Relaxed point defects in Si2ON2 (Cmc21)

Each is one defect in a periodic cell, named by the atoms that it adds and removes. Nearby atoms may have rearranged, and its site needn't be the most stable one. Unless it was free, the lattice is the bulk crystal's, which may come from another functional.

One interstitial Mg atom (MgN32O16Si32), loosely relaxed in r2SCAN:
81
Lattice="8.8849 -5.5014 0 -8.8849 -5.5014 0 0 -5.5014 -9.7122" pbc="T T T"
Si -1.308 -15.584 -9.669
Si 1.314 -15.589 -9.667
O -4.432 -12.568 -9.469
O 4.435 -12.57 -9.467
O 0.003 -9.823 -9.541
N -2.451 -14.416 -8.956
N 2.457 -14.42 -8.955
N -6.954 -11.669 -8.991
N -1.82 -11.732 -9.023
N 1.821 -11.737 -9.023
N 6.957 -11.662 -8.992
N -2.513 -8.927 -8.978
N 2.521 -8.931 -8.977
O 0.001 -15.707 -8.563
Si -1.579 -11.831 -7.284
Si 1.581 -11.835 -7.283
Si -6.024 -9.096 -7.294
Si -2.872 -9.053 -7.3
Si 2.879 -9.059 -7.299
Si 6.029 -9.093 -7.295
Si -1.516 -6.314 -7.327
Si 1.525 -6.319 -7.326
O 0 -12.187 -7.082
O -4.442 -9.395 -7.063
O 4.449 -9.4 -7.064
O 0.003 -6.777 -6.938
N -1.95 -10.319 -6.558
N 1.955 -10.323 -6.559
N -2.494 -7.553 -6.554
N 2.501 -7.558 -6.553
N -2.508 -13.064 -6.541
N 2.508 -13.068 -6.541
N -6.925 -10.335 -6.522
N 6.934 -10.33 -6.524
Si -1.574 -10.18 -4.874
Si 1.579 -10.183 -4.873
Si -5.994 -7.419 -4.864
Si -2.848 -7.422 -4.882
Si 2.854 -7.427 -4.881
Si 5.999 -7.417 -4.863
Si -1.569 -4.66 -4.871
Si 1.576 -4.663 -4.87
O 0.003 -9.877 -4.656
O -4.421 -7.093 -4.62
O 4.425 -7.095 -4.615
O 0.004 -4.328 -4.605
N -1.956 -11.682 -4.112
N 1.959 -11.685 -4.111
N -6.362 -8.935 -4.114
N -2.47 -8.927 -4.112
N 2.476 -8.931 -4.111
N 6.371 -8.932 -4.113
N -1.917 -6.182 -4.109
N 1.921 -6.187 -4.11
Si -2.807 -9.11 -2.425
Si 2.813 -9.114 -2.424
Si -7.315 -6.331 -2.428
Si -1.607 -6.292 -2.447
Si 1.611 -6.295 -2.448
Si 7.318 -6.327 -2.428
Si -2.914 -3.552 -2.444
Si 2.919 -3.556 -2.444
O 0.001 -12.219 -2.221
O -4.396 -9.38 -2.19
O 4.402 -9.381 -2.191
O 0.002 -6.585 -2.061
N -1.893 -10.333 -1.662
N 1.899 -10.337 -1.661
N -6.362 -7.565 -1.687
N -2.44 -7.577 -1.667
N 2.443 -7.581 -1.666
N 6.363 -7.561 -1.687
N -1.99 -4.803 -1.689
N 1.996 -4.808 -1.689
Mg 0.002 -7.593 -0.223
Si -2.892 -7.446 -0.009
Si 2.895 -7.45 -0.009
Si -1.581 -4.632 -0.031
Si 1.587 -4.635 -0.031
Si -2.858 -1.874 -0.009
Si 2.862 -1.878 -0.01

One interstitial Mg atom (MgN32O16Si32, charge -2), loosely relaxed in r2SCAN:
81
Lattice="8.8849 -5.5014 0 -8.8849 -5.5014 0 0 -5.5014 -9.7122" pbc="T T T"
Si 7.232 -10.299 -9.661
Si -2.941 -7.501 -9.704
Si 2.842 -7.329 -9.703
Mg 0.032 -12.885 -9.553
O -4.43 -12.608 -9.487
O 4.408 -12.56 -9.53
O -0.026 -9.822 -9.547
O -0.124 -15.899 -9.161
N -2.504 -14.471 -8.965
N -1.827 -11.775 -9.037
N 1.864 -11.689 -9.021
N -6.89 -11.573 -8.992
N -2.576 -9.021 -8.954
N 2.483 -8.895 -8.979
N 6.769 -11.77 -8.902
N -6.212 -8.959 -8.948
Si 1.568 -6.277 -7.374
Si -5.975 -9.061 -7.277
Si 2.828 -9.073 -7.3
Si 6.019 -9.082 -7.279
Si -1.577 -6.381 -7.287
Si -1.143 -11.946 -7.156
Si 1.226 -11.893 -7.176
Si -2.84 -9.17 -7.249
O 0.002 -6.667 -7.051
O 4.427 -9.347 -7.045
O -4.415 -9.4 -6.895
N 2.444 -13.053 -6.553
N -1.853 -10.385 -6.559
N 1.874 -10.309 -6.576
N 2.47 -7.541 -6.571
N -2.369 -13.112 -6.542
N 6.895 -10.375 -6.528
N -6.948 -10.292 -6.543
N -2.44 -7.649 -6.514
O 0.034 -12.018 -5.892
Si -1.506 -10.236 -4.873
Si 1.544 -10.175 -4.886
Si -2.854 -7.49 -4.865
Si -6.033 -7.394 -4.89
Si 2.864 -7.412 -4.914
Si 6.045 -7.436 -4.896
Si -1.587 -4.705 -4.872
Si 1.571 -4.651 -4.883
O -4.429 -7.15 -4.663
O 4.456 -7.119 -4.715
O -0.015 -4.386 -4.616
O 0.008 -9.769 -4.492
N 2.494 -8.908 -4.155
N -2.002 -11.692 -4.064
N 2.039 -11.623 -4.072
N -2.48 -8.991 -4.107
N 6.381 -8.959 -4.116
N -6.418 -8.899 -4.108
N -1.936 -6.226 -4.104
N 1.959 -6.16 -4.12
Si 2.83 -9.065 -2.472
Si -2.902 -3.601 -2.453
Si -2.851 -9.13 -2.44
Si 7.308 -6.373 -2.42
Si -7.301 -6.267 -2.418
Si -1.586 -6.344 -2.437
Si 1.622 -6.285 -2.448
Si 2.87 -3.519 -2.44
O 0.007 -12.184 -2.242
O -4.441 -9.385 -2.211
O 4.41 -9.417 -2.235
O 0.018 -6.594 -2.09
N 1.862 -10.243 -1.702
N -2.46 -7.62 -1.68
N 6.391 -7.625 -1.658
N -6.371 -7.52 -1.679
N 2.553 -7.523 -1.727
N -1.995 -4.849 -1.692
N 1.952 -4.771 -1.697
N -1.961 -10.375 -1.64
Si 1.307 -9.776 -0.058
Si -2.88 -7.45 -0.001
Si 2.844 -7.43 -0.006
Si -1.604 -4.711 -0.012
Si 1.577 -4.64 -0.014

One interstitial Mg atom (MgN32O16Si32, charge -4), loosely relaxed in r2SCAN:
81
Lattice="8.8849 -5.5014 0 -8.8849 -5.5014 0 0 -5.5014 -9.7122" pbc="T T T"
Si 7.229 -10.22 -9.664
Si -2.988 -7.425 -9.662
Mg 0.012 -12.977 -9.579
Si -1.667 -10.212 -9.608
O -4.421 -12.714 -9.482
O 4.34 -12.556 -9.544
O -0.078 -15.678 -9.351
O -0.059 -9.884 -9.414
N -6.917 -11.618 -9.06
N 1.873 -11.719 -9.027
N 2.453 -8.935 -9.027
N -2.41 -14.38 -8.922
N 6.759 -11.671 -8.875
N -5.971 -9.103 -8.941
N -2.536 -8.886 -8.875
N -2.253 -11.532 -8.685
Si 2.835 -9.104 -7.356
Si 1.589 -6.288 -7.421
Si -5.896 -9.078 -7.271
Si 6.046 -9.039 -7.257
Si -1.269 -11.869 -7.177
Si 1.197 -11.928 -7.238
Si -2.809 -9.104 -7.183
Si -1.598 -6.326 -7.248
O 4.441 -9.352 -7.097
O 0.005 -6.599 -7.121
O -4.369 -9.353 -6.757
N 2.426 -13.082 -6.584
N -6.904 -10.314 -6.593
N 1.872 -10.327 -6.619
N 2.487 -7.559 -6.626
N -2.352 -13.106 -6.47
N -1.82 -10.299 -6.475
N 6.886 -10.343 -6.46
N -2.417 -7.581 -6.438
O 0.027 -11.972 -5.975
Si 2.922 -7.439 -4.97
Si 1.524 -10.196 -4.931
Si -6.05 -7.406 -4.918
Si 1.601 -4.685 -4.935
Si -1.519 -10.181 -4.809
Si -2.851 -7.425 -4.768
Si 6.113 -7.448 -4.838
Si -1.577 -4.757 -4.777
O 4.508 -7.192 -4.721
O -4.461 -7.135 -4.691
O 0.022 -4.463 -4.66
O 0.019 -9.758 -4.452
N 2.527 -8.942 -4.226
N 2.098 -6.149 -4.193
N 1.998 -11.647 -4.105
N -2.532 -8.984 -4.082
N -6.451 -8.905 -4.144
N -1.984 -11.664 -4.023
N 6.498 -8.928 -4.035
N -1.978 -6.2 -3.959
Si 2.902 -9.064 -2.545
O 0.098 -6.801 -2.524
Si 1.649 -6.346 -2.546
Si 2.787 -3.583 -2.469
Si -3.015 -9.132 -2.442
Si -7.289 -6.271 -2.437
Si 7.291 -6.325 -2.372
Si -2.832 -3.603 -2.389
O 4.468 -9.442 -2.295
O 4.316 -4.109 -2.266
O 0.004 -12.101 -2.191
Si -1.516 -6.483 -2.119
N -2.859 -7.589 -1.806
N 2.676 -7.511 -1.835
N 1.958 -10.254 -1.743
N -6.387 -7.562 -1.717
N 1.812 -4.809 -1.738
N -2.029 -10.324 -1.624
N 6.392 -7.585 -1.611
N -1.969 -4.836 -1.588
Si 1.516 -9.818 -0.071
Si 2.734 -7.558 -0.053
Si -2.761 -7.34 -0.041
Si 1.52 -4.702 -0.028
Si 2.883 -1.88 -0.031

One interstitial Mg atom (MgN32O16Si32, charge -3, atomic moments summing to 0.3 μB), loosely relaxed in r2SCAN:
81
Lattice="8.8849 -5.5014 0 -8.8849 -5.5014 0 0 -5.5014 -9.7122" pbc="T T T"
Si 7.249 -10.306 -9.676
Si -2.917 -7.505 -9.691
Si 2.871 -7.4 -9.666
O -0.01 -9.782 -9.612
O -4.393 -12.666 -9.514
O 4.424 -12.587 -9.48
O -0.062 -15.93 -9.356
Mg 0.01 -12.756 -9.386
N -1.823 -11.762 -9.062
N -2.461 -14.478 -8.965
N 2.522 -14.429 -8.999
N 1.842 -11.7 -9.042
N -2.55 -9.02 -8.953
N 2.553 -8.985 -8.966
N 6.801 -11.767 -8.897
N -6.836 -11.723 -8.926
Si 1.595 -6.322 -7.368
Si -2.87 -9.181 -7.252
Si -6.063 -9.057 -7.326
Si 2.852 -9.109 -7.27
Si 6.049 -9.063 -7.277
Si -1.57 -6.386 -7.27
Si 1.157 -11.873 -7.155
Si -1.088 -11.943 -7.15
O -4.47 -9.385 -7.016
O 4.462 -9.366 -7.04
O 0.003 -6.667 -7.032
N 2.423 -13.047 -6.559
N -2.394 -13.084 -6.542
N -1.905 -10.388 -6.533
N 6.917 -10.367 -6.528
N -6.96 -10.312 -6.543
N 1.92 -10.335 -6.523
N -2.471 -7.646 -6.52
N 2.47 -7.587 -6.527
O 0.022 -12.071 -5.827
Si -1.515 -10.236 -4.873
Si 1.555 -10.185 -4.856
Si -2.869 -7.488 -4.867
Si -6.053 -7.392 -4.898
Si 2.869 -7.426 -4.893
Si 6.041 -7.427 -4.899
Si -1.58 -4.7 -4.87
Si 1.573 -4.656 -4.888
O -4.441 -7.151 -4.656
O 4.455 -7.114 -4.667
O -0.012 -4.394 -4.594
O 0.007 -9.775 -4.491
N -2.01 -11.688 -4.053
N -2.482 -8.987 -4.109
N 6.381 -8.954 -4.116
N -6.42 -8.901 -4.113
N 2.506 -8.916 -4.13
N -1.943 -6.225 -4.113
N 1.966 -6.162 -4.121
N 2.046 -11.628 -4.029
Si 2.855 -9.062 -2.464
Si 1.635 -6.281 -2.451
Si -2.891 -3.607 -2.453
Si -2.858 -9.128 -2.446
Si 7.303 -6.372 -2.418
Si -7.301 -6.256 -2.366
Si -1.571 -6.348 -2.447
Si 2.862 -3.51 -2.447
O 0 -12.167 -2.217
O -4.447 -9.375 -2.221
O 4.423 -9.446 -2.215
O 0.033 -6.585 -2.138
N 1.822 -10.192 -1.71
N -2.441 -7.627 -1.696
N 6.389 -7.63 -1.652
N -6.369 -7.529 -1.656
N 2.602 -7.506 -1.735
N -1.979 -4.849 -1.705
N 1.963 -4.771 -1.704
N -1.999 -10.386 -1.643
Si 1.092 -9.424 -0.269
Si -2.843 -7.463 -0.015
Si 2.857 -7.403 -0.006
Si -1.583 -4.705 -0.02
Si 1.588 -4.652 -0.015

One interstitial Mg atom (MgN32O16Si32, charge -1, atomic moments summing to 0.3 μB), loosely relaxed in r2SCAN:
81
Lattice="8.8849 -5.5014 0 -8.8849 -5.5014 0 0 -5.5014 -9.7122" pbc="T T T"
Si -2.856 -7.455 -9.71
Si 2.845 -7.457 -9.711
O -0.004 -15.223 -9.566
O -0.002 -9.769 -9.591
O -4.469 -12.584 -9.464
O 4.458 -12.587 -9.46
Mg -0.004 -13.029 -9.205
N -2.487 -14.429 -8.976
N 2.479 -14.433 -8.975
N -1.823 -11.756 -9.045
N 1.813 -11.759 -9.047
N -6.987 -11.704 -8.971
N 6.974 -11.701 -8.971
N -2.513 -8.972 -8.966
N 2.51 -8.976 -8.966
Si -2.862 -9.133 -7.277
Si 2.854 -9.138 -7.276
Si -6.052 -9.034 -7.276
Si 6.044 -9.031 -7.276
Si -1.581 -6.34 -7.281
Si 1.57 -6.342 -7.28
Si -1.135 -11.883 -7.154
Si 1.124 -11.888 -7.153
O -4.467 -9.359 -7.061
O 4.46 -9.36 -7.059
O -0.006 -6.646 -7.037
N -2.495 -7.588 -6.552
N 2.482 -7.593 -6.553
N -2.407 -13.051 -6.546
N 2.396 -13.055 -6.545
N -6.935 -10.333 -6.54
N -1.914 -10.338 -6.546
N 1.906 -10.343 -6.545
N 6.929 -10.329 -6.541
O -0.006 -11.967 -5.815
Si -1.52 -10.208 -4.883
Si 1.509 -10.212 -4.883
Si -2.871 -7.454 -4.88
Si 2.861 -7.459 -4.881
Si -6.042 -7.412 -4.898
Si 6.033 -7.409 -4.898
Si -1.577 -4.676 -4.869
Si 1.572 -4.68 -4.869
O -4.447 -7.129 -4.667
O 4.437 -7.134 -4.669
O -0.002 -4.382 -4.61
O -0.005 -9.735 -4.468
N -2.03 -11.656 -4.066
N 2.016 -11.662 -4.066
N -2.498 -8.953 -4.124
N 2.489 -8.958 -4.125
N -6.4 -8.933 -4.117
N 6.397 -8.929 -4.116
N -1.937 -6.203 -4.114
N 1.928 -6.208 -4.114
Si -2.884 -9.099 -2.468
Si 2.875 -9.104 -2.468
Si -2.864 -3.582 -2.451
Si 2.855 -3.585 -2.451
Si -7.306 -6.337 -2.442
Si -1.59 -6.343 -2.437
Si 1.582 -6.347 -2.438
Si 7.293 -6.334 -2.442
O -0.007 -12.129 -2.204
O -4.457 -9.407 -2.202
O 4.449 -9.411 -2.206
O -0.004 -6.707 -2.066
N -1.976 -10.333 -1.674
N 1.967 -10.338 -1.674
N -6.413 -7.593 -1.668
N -2.514 -7.593 -1.689
N 2.506 -7.597 -1.689
N 6.398 -7.589 -1.667
N -1.953 -4.831 -1.702
N 1.948 -4.836 -1.702
Si -2.901 -7.406 -0.008
Si 2.89 -7.411 -0.009
Si -7.286 -4.693 -0.021
Si -1.565 -4.693 -0.016
Si 1.56 -4.695 -0.017
Si 7.276 -4.691 -0.021

One interstitial Mg atom (MgN32O16Si32, charge +1, atomic moments summing to 0.4 μB), loosely relaxed in r2SCAN:
81
Lattice="8.8849 -5.5014 0 -8.8849 -5.5014 0 0 -5.5014 -9.7122" pbc="T T T"
Mg 0.003 -12.971 -9.703
Si -7.298 -10.203 -9.708
Si 7.302 -10.204 -9.708
O -4.439 -12.589 -9.457
O 4.444 -12.588 -9.457
O 0.003 -9.877 -9.492
O 0.002 -15.477 -9.353
N -2.503 -14.445 -8.96
N 2.51 -14.445 -8.96
N -1.885 -11.717 -8.994
N 1.891 -11.717 -8.994
N -2.503 -8.938 -8.957
N 2.509 -8.938 -8.957
N -6.915 -11.697 -8.948
N 6.919 -11.696 -8.948
Si -1.589 -11.829 -7.272
Si 1.594 -11.829 -7.273
Si -6 -9.089 -7.28
Si -2.863 -9.074 -7.279
Si 2.868 -9.074 -7.279
Si 6.005 -9.089 -7.28
Si -1.568 -6.33 -7.282
Si 1.572 -6.329 -7.282
O 0.002 -12.194 -7.132
O -4.431 -9.411 -7.034
O 4.435 -9.411 -7.035
O 0.002 -6.655 -7.038
N -2.509 -13.069 -6.535
N 2.514 -13.069 -6.536
N -6.937 -10.318 -6.532
N -1.931 -10.322 -6.537
N 1.936 -10.322 -6.537
N 6.942 -10.318 -6.532
N -2.488 -7.573 -6.526
N 2.493 -7.572 -6.527
Si -1.568 -10.177 -4.855
Si 1.574 -10.177 -4.855
Si -5.996 -7.418 -4.857
Si -2.857 -7.422 -4.857
Si 2.862 -7.422 -4.858
Si 6.001 -7.417 -4.856
Si -1.565 -4.656 -4.864
Si 1.571 -4.656 -4.864
O 0.003 -9.858 -4.611
O -4.426 -7.084 -4.609
O 4.431 -7.084 -4.609
O 0.003 -4.315 -4.613
N -1.944 -11.687 -4.105
N 1.949 -11.688 -4.106
N -6.368 -8.931 -4.11
N -2.488 -8.933 -4.106
N 2.494 -8.933 -4.107
N 6.374 -8.931 -4.109
N -1.913 -6.18 -4.111
N 1.918 -6.181 -4.112
Si -2.856 -9.086 -2.437
Si 2.861 -9.086 -2.438
Si -7.312 -6.334 -2.432
Si -1.594 -6.3 -2.444
Si 1.599 -6.3 -2.444
Si 7.316 -6.334 -2.432
Si -2.888 -3.565 -2.44
Si 2.893 -3.565 -2.44
O 0.002 -12.161 -2.186
O -4.426 -9.393 -2.176
O 4.43 -9.394 -2.177
O 0.002 -6.594 -2.076
N -1.937 -10.324 -1.671
N 1.941 -10.324 -1.672
N -6.379 -7.569 -1.675
N -2.499 -7.559 -1.688
N 2.505 -7.558 -1.689
N 6.384 -7.569 -1.674
N -1.965 -4.806 -1.681
N 1.97 -4.806 -1.681
Si -2.895 -7.443 -0.019
Si 2.899 -7.444 -0.02
Si -1.584 -4.648 -0.018
Si 1.589 -4.647 -0.018
Si -2.871 -1.924 -0.003
Si 2.875 -1.924 -0.004

One interstitial Mg atom (MgN64O32Si64, charge +2), relaxed in r2SCAN:
161
Lattice="-8.8849 0 9.7122 8.8849 0 9.7122 -8.8849 11.0027 0" pbc="T T T"
N -6.389 7.572 0.758
Si -2.882 1.915 2.437
Si -1.6 4.664 2.434
Si -6.013 7.421 2.43
Si -7.318 10.173 2.439
O -4.44 7.08 2.678
O -8.885 9.849 2.695
N -1.936 0.691 3.177
N 1.936 0.691 3.177
N -2.519 3.437 3.18
N -6.942 6.181 3.189
N -6.375 8.939 3.176
Si -1.571 0.828 4.859
Si 1.571 0.828 4.86
Si -6.033 3.574 4.851
Si -2.893 3.582 4.867
Si -7.32 6.335 4.857
Si -1.573 6.329 4.853
Si -11.759 9.083 4.853
Si -6.011 9.083 4.853
O 0 1.165 5.1
O -4.464 3.919 5.11
O -8.884 6.672 5.12
O -4.44 9.406 5.103
N -6.386 2.061 5.604
N -2.511 2.068 5.603
N 2.511 2.068 5.603
N -6.996 4.8 5.62
N -1.947 4.818 5.598
N -6.377 7.565 5.605
N -2.502 7.563 5.603
N -10.824 10.318 5.607
N -6.945 10.318 5.608
Si -6.003 1.902 7.264
Si -2.862 1.919 7.282
Si 2.862 1.92 7.283
Si -7.301 4.676 7.293
Si -1.57 4.673 7.276
Si 1.569 4.673 7.276
Si -11.771 7.435 7.273
Si -5.999 7.435 7.273
Si -2.866 7.417 7.281
Si -10.455 10.169 7.282
Si -7.315 10.169 7.283
Si -1.571 10.16 7.274
O -4.439 1.603 7.539
O 4.438 1.603 7.539
O 0 4.34 7.511
O -4.438 7.088 7.532
O -8.885 9.835 7.532
O -8.885 4.302 7.775
N -6.94 0.677 8.03
N -1.939 0.679 8.034
N 1.939 0.679 8.034
N -6.395 3.413 8.043
N -2.496 3.433 8.033
N 2.495 3.433 8.034
N -10.829 6.187 8.025
N -6.94 6.187 8.026
N -1.937 6.18 8.034
N 1.936 6.18 8.034
N -11.397 8.934 8.039
N -6.373 8.935 8.039
N -2.495 8.928 8.036
Si -7.291 0.826 9.691
Si -1.57 0.817 9.708
Si 1.57 0.817 9.709
Si 7.291 0.826 9.691
Si -5.941 3.568 9.689
Si -2.831 3.582 9.71
Si 2.832 3.582 9.71
Si 5.941 3.569 9.689
Si -1.565 6.337 9.707
Si 1.565 6.337 9.708
Si -10.467 6.358 9.689
Si -7.302 6.358 9.689
Si -14.919 9.078 9.71
Si -11.779 9.086 9.709
Si -5.99 9.086 9.709
Si -2.85 9.078 9.71
O -8.885 1.404 9.881
Mg -8.885 3.55 9.891
O 0 1.138 9.962
O -4.411 3.943 9.971
O 4.412 3.942 9.972
O -8.885 6.62 9.951
O 0 6.68 9.951
O -13.35 9.417 9.968
O -4.419 9.417 9.968
N -10.735 4.75 10.401
N -7.034 4.75 10.402
N -6.401 2.089 10.465
N -2.495 2.066 10.458
N 2.495 2.067 10.459
N 6.401 2.089 10.465
N -1.92 4.824 10.464
N 1.92 4.824 10.465
N -11.405 7.554 10.46
N -6.364 7.555 10.461
N -2.495 7.572 10.47
N -15.881 10.329 10.458
N -10.837 10.311 10.463
N -6.932 10.311 10.464
N -1.888 10.329 10.457
Si -6.002 1.915 12.149
Si -2.856 1.92 12.133
Si 2.857 1.92 12.134
Si -7.284 4.664 12.146
Si -1.565 4.675 12.141
Si 1.566 4.675 12.141
Si -11.761 7.426 12.141
Si -6.009 7.426 12.142
Si -2.872 7.42 12.142
Si -10.456 10.169 12.134
Si -7.314 10.169 12.134
O -8.885 4.227 12.175
Si -1.567 10.172 12.151
O -4.435 1.594 12.364
O 4.435 1.594 12.364
O 0 4.347 12.404
O -4.445 7.08 12.39
O -8.885 9.837 12.375
N -1.939 0.677 12.89
N 1.939 0.677 12.89
N -6.365 3.437 12.893
N -2.494 3.431 12.891
N 2.495 3.432 12.891
N -10.804 6.174 12.871
N -6.965 6.174 12.871
N -1.942 6.181 12.901
N -11.383 8.927 12.891
N -6.386 8.927 12.891
N -2.51 8.939 12.888
Si -1.567 0.819 14.561
Si 1.567 0.819 14.561
Si -5.991 3.582 14.579
Si -2.852 3.574 14.563
Si -7.311 6.329 14.566
Si -1.564 6.335 14.569
Si -11.756 9.077 14.564
Si -6.014 9.077 14.565
O 0 1.154 14.821
O -4.42 3.919 14.821
O -8.884 6.644 14.792
O -4.445 9.406 14.815
N -2.499 2.061 15.316
N -6.938 4.818 15.311
N -1.888 4.8 15.332
N -6.383 7.563 15.316
N -2.507 7.565 15.317
N -10.823 10.313 15.318
N -6.947 10.313 15.318
Si -2.882 1.902 16.976
Si -1.584 4.676 17.005
Si -6.019 7.417 16.994
Si -7.314 10.161 16.987
O -4.447 7.088 17.245
O -8.885 9.858 17.253
N -1.945 0.677 17.741
N -6.389 8.929 17.748
N -2.49 3.413 17.755
